Relaxed structures: In0.375Ga0.625As/InP on In0.375Ga0.625As(001)

Each layer is strained to the substrate's lattice, and an alloy is one quasirandom cell.

A superlattice of the two layers (As24Ga15In33P24), relaxed in r2SCAN:
96
Lattice="8.2222 0 0 0 8.2222 0 0 0 35.3453" pbc="T T T"
Ga 4.111 4.146 0.676
Ga 0 4.154 0.668
In 0 8.19 0.727
Ga 4.111 8.174 0.694
As 2.057 4.2 2.05
As 6.165 4.2 2.05
As 2.172 8.124 2.177
As 6.05 8.124 2.177
In 2.099 2.092 3.593
In 6.124 2.092 3.593
Ga 2.094 6.12 3.582
Ga 6.128 6.12 3.582
As 0 6.157 4.916
As 4.111 6.057 5.041
As 0 2.045 5.098
As 4.111 2.16 5.224
In 0 4.149 6.598
Ga 4.111 4.152 6.608
In 0 8.167 6.604
In 4.111 8.178 6.609
As 2.159 4.132 8.089
As 6.063 4.132 8.089
As 2.056 8.216 8.208
As 6.166 8.216 8.208
Ga 2.092 2.099 9.519
Ga 6.13 2.099 9.519
Ga 2.092 6.137 9.513
Ga 6.131 6.137 9.513
As 0 6.064 10.807
As 0 2.179 10.853
As 4.111 6.166 10.926
As 4.111 2.063 10.974
Ga 4.111 4.148 12.336
Ga 0 4.155 12.316
In 0 8.205 12.29
Ga 4.111 8.191 12.336
As 2.052 4.202 13.708
As 6.171 4.202 13.708
As 2.141 8.14 13.782
As 6.082 8.14 13.782
In 2.073 2.079 15.24
In 6.149 2.079 15.24
Ga 2.071 6.152 15.213
Ga 6.151 6.152 15.213
As 4.111 6.142 16.619
As 0 6.166 16.585
As 0 2.055 16.788
As 4.111 2.075 16.827
In 0 4.164 18.288
In 4.111 4.167 18.337
In 0 8.167 18.288
In 4.111 8.165 18.293
P 2.043 4.139 19.802
P 6.179 4.139 19.802
P 2.054 8.19 19.787
P 6.168 8.19 19.787
In 2.052 2.05 21.258
In 6.17 2.05 21.258
In 2.052 6.169 21.317
In 6.17 6.169 21.317
P 0 2.052 22.761
P 4.111 2.053 22.756
P 0 6.166 22.803
P 4.111 6.165 22.796
In 0 0.008 24.272
In 4.111 0.008 24.269
In 0 4.099 24.272
In 4.111 4.099 24.27
P 2.055 0.001 25.76
P 6.167 0.001 25.76
P 2.055 4.106 25.765
P 6.167 4.106 25.765
In 2.053 2.05 27.253
In 6.17 2.05 27.253
In 2.052 6.168 27.254
In 6.17 6.168 27.254
P 0 2.05 28.747
P 4.111 2.042 28.734
P 4.111 6.176 28.744
P 0 6.167 28.758
In 4.111 0.005 30.249
In 0 4.101 30.241
In 4.111 4.102 30.205
In 0 0.005 30.252
P 2.056 0.014 31.748
P 6.166 0.014 31.748
P 2.074 4.092 31.709
P 6.148 4.092 31.709
In 2.076 2.071 33.249
In 6.147 2.071 33.249
In 2.074 6.147 33.187
In 6.148 6.147 33.187
P 0 6.079 34.64
P 0 2.15 34.726
P 4.111 6.165 34.71
P 4.111 2.047 34.798
